Relaxed surfaces of LiMoVO6 (P21/m)

Miller indices refer to the conventional cell with roughly a = 9.3 Å, b = 3.6 Å, c = 6.6 Å, beta = 111.6°. A slab's termination, or an adsorbate's site, needn't be the most stable one. Unless it was free, the lattice is the bulk crystal's, which may come from another functional.

A (001) slab (4 Li, 4 Mo, 24 O and 4 V atoms), relaxed in r2SCAN+rVV10 with the first 14 atoms held:
36
Lattice="3.611 0 0 0 9.3195 0 0 0 27.0957" pbc="T T F"
Mo 0.903 2.37 11.44
V 2.708 6.768 11.404
O 2.708 8.471 11.537
O 0.903 3.949 12.088
O 0.903 1.348 12.809
O 2.708 6.175 12.907
Li 2.708 9.123 13.417
Li 0.903 5.199 13.678
O 0.903 8.147 14.188
O 2.708 3.654 14.286
O 2.708 1.053 15.008
O 0.903 5.851 15.559
Mo 2.708 2.632 15.656
V 0.903 7.554 15.691
Li 2.708 6.316 7.866
O 0.903 5.599 8.002
O 2.708 1.207 8.075
O 2.708 7.961 8.782
Mo 2.708 0.236 9.441
O 0.903 3.36 9.478
V 0.903 5.017 9.552
O 0.903 0.523 10.041
O 2.708 5.304 9.998
O 2.708 2.036 10.878
O 0.903 6.533 10.86
O 0.903 2.966 16.218
O 2.708 7.789 16.235
O 2.708 4.479 17.055
O 0.903 9.018 17.097
V 2.708 9.305 17.544
O 2.708 1.642 17.617
Mo 0.903 4.766 17.655
O 0.903 6.36 18.314
O 0.903 3.795 19.021
O 2.708 8.722 19.094
Li 0.903 8.006 19.23

A (10-1) slab (4 Li, 4 Mo, 24 O and 4 V atoms), relaxed in r2SCAN+rVV10 with the first 16 atoms held:
36
Lattice="3.611 0 0 0 9.167 0 0 0 25.7978" pbc="T T F"
O 0.903 4.819 10.506
V 2.708 4.606 11.042
O 2.708 0.364 11.104
Mo 2.708 7.855 11.44
Li 0.903 1.919 11.685
O 2.708 3.16 11.763
O 0.903 7.739 12.079
O 2.708 5.784 12.279
O 0.903 1.148 13.519
O 2.708 8.359 13.718
O 0.903 3.771 14.034
Li 2.708 5.013 14.113
Mo 0.903 8.243 14.357
O 0.903 6.568 14.694
V 0.903 2.326 14.756
O 2.708 2.113 15.291
O 0.903 3.402 7.337
O 2.708 1.546 7.427
O 0.903 6.05 7.754
Mo 0.903 1.407 8.017
Li 2.708 7.353 7.959
O 0.903 8.828 7.951
V 0.903 4.613 8.51
O 2.708 4.394 9.066
O 0.903 1.843 9.661
O 2.708 7.141 9.887
O 0.903 8.957 15.911
O 2.708 5.089 16.137
O 0.903 2.538 16.732
V 2.708 2.319 17.288
Mo 2.708 5.525 17.781
O 2.708 7.271 17.847
Li 0.903 8.746 17.839
O 2.708 0.882 18.044
O 0.903 5.386 18.371
O 2.708 3.53 18.461

A (10-2) slab (8 Li, 8 Mo, 48 O and 8 V atoms), relaxed in r2SCAN+rVV10 with the first 36 atoms held:
72
Lattice="3.611 0 0 0 17.2619 0 0 0 29.9713" pbc="T T F"
O 2.708 15.007 11.917
V 0.903 3.963 12.167
O 2.708 0.666 12.33
O 2.708 12.374 12.383
O 2.708 6.841 12.529
O 2.708 3.958 12.743
O 2.708 9.528 12.777
Li 0.903 11.188 12.757
Mo 0.903 0.789 12.968
Mo 2.708 8.087 13.695
O 0.903 4.918 13.92
Li 2.708 14.95 13.906
O 0.903 16.61 13.886
O 0.903 2.035 14.135
O 0.903 8.21 14.333
O 0.903 13.764 14.28
V 2.708 4.913 14.496
O 0.903 11.131 14.747
O 2.708 6.458 15.225
V 0.903 12.676 15.475
O 2.708 9.379 15.638
O 2.708 3.825 15.691
O 2.708 15.554 15.837
O 2.708 0.979 16.085
Li 0.903 2.639 16.065
O 2.708 12.67 16.051
Mo 0.903 9.502 16.276
Mo 2.708 16.8 17.003
Li 2.708 6.4 17.214
O 0.903 8.06 17.194
O 0.903 13.631 17.228
O 0.903 10.748 17.443
O 0.903 5.214 17.588
O 0.903 16.922 17.641
V 2.708 13.626 17.804
O 0.903 2.581 18.055
O 0.903 13.637 7.582
Li 2.708 14.366 7.729
O 0.903 11.013 8.17
V 0.903 12.544 8.825
O 2.708 9.283 8.919
O 2.708 15.566 9.164
O 2.708 12.649 9.337
O 2.708 0.956 9.384
Mo 0.903 9.351 9.543
O 0.903 7.743 10.171
Mo 2.708 16.839 10.331
O 0.903 13.434 10.601
Li 2.708 6.124 10.735
O 0.903 5.045 10.938
O 0.903 10.407 10.879
O 0.903 16.851 10.989
V 2.708 13.49 11.204
O 0.903 2.426 11.506
O 2.708 15.163 18.465
V 0.903 4.098 18.767
O 2.708 0.738 18.983
O 2.708 12.543 19.033
O 2.708 7.182 19.092
Li 0.903 11.465 19.236
O 2.708 4.154 19.371
Mo 0.903 0.75 19.64
O 2.708 9.846 19.801
Mo 2.708 8.237 20.428
O 0.903 4.94 20.634
O 0.903 16.633 20.587
O 0.903 2.023 20.807
V 2.708 5.045 21.146
O 0.903 8.305 21.053
O 2.708 6.576 21.801
Li 0.903 3.223 22.243
O 2.708 3.952 22.389

A (100) slab (4 Li, 4 Mo, 24 O and 4 V atoms), relaxed in r2SCAN+rVV10 with the first 17 atoms held:
36
Lattice="3.611 0 0 0 6.618 0 0 0 31.3874" pbc="T T F"
Li 2.708 1.955 11.63
O 0.903 2.301 12.825
O 0.903 5.244 13.031
V 2.708 5.82 13.05
V 0.903 3.468 13.942
O 2.708 4.044 13.962
O 2.708 0.369 14.168
Li 0.903 0.714 15.362
O 0.903 2.702 15.469
O 0.903 5.387 15.918
O 2.708 0.693 17.022
Mo 0.903 4.19 17.135
O 2.708 3.55 17.242
O 0.903 2.216 18.379
Mo 2.708 1.575 18.486
O 0.903 5.072 18.599
O 2.708 0.378 19.703
O 0.903 1.905 7.212
O 2.708 4.018 8.47
O 2.708 0.31 8.576
Mo 0.903 1.02 8.632
O 0.903 5.686 9.69
Mo 2.708 4.998 9.838
O 0.903 2.124 9.923
O 2.708 3.892 11.141
O 2.708 6.58 11.517
O 2.708 3.051 20.174
Li 2.708 5.051 20.302
O 0.903 5.262 21.491
O 0.903 1.776 21.714
V 2.708 2.274 21.691
O 2.708 0.504 22.509
V 0.903 6.535 22.549
O 2.708 3.407 22.874
Li 0.903 4.086 23.257
O 0.903 5.842 24.011

A (100) slab (4 Li, 4 Mo, 24 O and 4 V atoms), relaxed in r2SCAN+rVV10 with the first 24 atoms held:
36
Lattice="3.611 0 0 0 6.618 0 0 0 33.4135" pbc="T T F"
O 0.903 2.301 11.721
O 0.903 5.244 11.927
V 2.708 5.82 11.947
V 0.903 3.468 12.839
O 2.708 4.044 12.858
O 2.708 0.369 13.064
Li 0.903 0.714 14.259
O 0.903 2.702 14.365
O 0.903 5.387 14.814
O 2.708 0.693 15.918
Mo 0.903 4.19 16.032
O 2.708 3.55 16.138
O 0.903 2.216 17.275
Mo 2.708 1.575 17.382
O 0.903 5.072 17.495
O 2.708 0.378 18.599
O 2.708 3.064 19.048
Li 2.708 5.051 19.155
O 0.903 5.396 20.35
O 0.903 1.722 20.555
V 2.708 2.298 20.575
O 2.708 0.522 21.487
V 0.903 6.564 21.467
O 2.708 3.465 21.692
O 2.708 4.351 7.198
Mo 2.708 5.053 8.722
O 0.903 5.712 8.702
O 2.708 3.726 9.826
O 2.708 6.589 10.442
Li 2.708 1.943 10.726
Li 0.903 3.823 22.688
O 0.903 5.795 22.972
O 0.903 2.04 23.587
O 2.708 0.054 24.712
Mo 0.903 0.713 24.691
O 0.903 1.415 26.216

A (001) slab (6 Li, 6 Mo, 36 O and 6 V atoms), relaxed in r2SCAN+rVV10 with the first 24 atoms held:
54
Lattice="3.611 0 0 0 9.3195 0 0 0 33.2228" pbc="T T F"
O 0.903 1.348 12.809
O 2.708 6.175 12.907
Li 2.708 9.123 13.417
Li 0.903 5.199 13.678
O 0.903 8.147 14.188
O 2.708 3.654 14.286
O 2.708 1.053 15.008
O 0.903 5.851 15.559
Mo 2.708 2.632 15.656
V 0.903 7.554 15.691
O 0.903 2.973 16.209
O 2.708 7.753 16.232
O 2.708 4.53 17.014
O 0.903 9.069 16.991
V 2.708 9.269 17.532
Mo 0.903 4.871 17.567
O 2.708 1.652 17.664
O 0.903 6.45 18.215
O 0.903 3.849 18.937
O 2.708 8.676 19.035
Li 2.708 2.304 19.544
Li 0.903 7.7 19.806
O 0.903 1.329 20.315
O 2.708 6.155 20.413
Li 2.708 6.332 7.872
O 0.903 5.616 7.999
O 2.708 1.244 8.06
O 2.708 7.997 8.76
Mo 2.708 0.269 9.422
O 0.903 3.383 9.494
V 0.903 5.04 9.552
O 0.903 0.543 10.03
O 2.708 5.335 9.99
O 2.708 2.044 10.883
O 0.903 6.553 10.86
Mo 0.903 2.377 11.45
V 2.708 6.793 11.407
O 2.708 8.47 11.525
O 0.903 3.952 12.112
O 2.708 3.551 21.111
O 0.903 8.353 21.698
V 0.903 0.711 21.816
Mo 2.708 5.126 21.773
O 0.903 5.459 22.34
O 2.708 0.951 22.363
O 0.903 2.168 23.233
O 2.708 6.961 23.193
V 2.708 2.463 23.671
O 2.708 4.12 23.729
Mo 0.903 7.234 23.801
O 0.903 8.825 24.463
O 2.708 1.888 25.223
O 0.903 6.259 25.163
Li 0.903 1.172 25.351
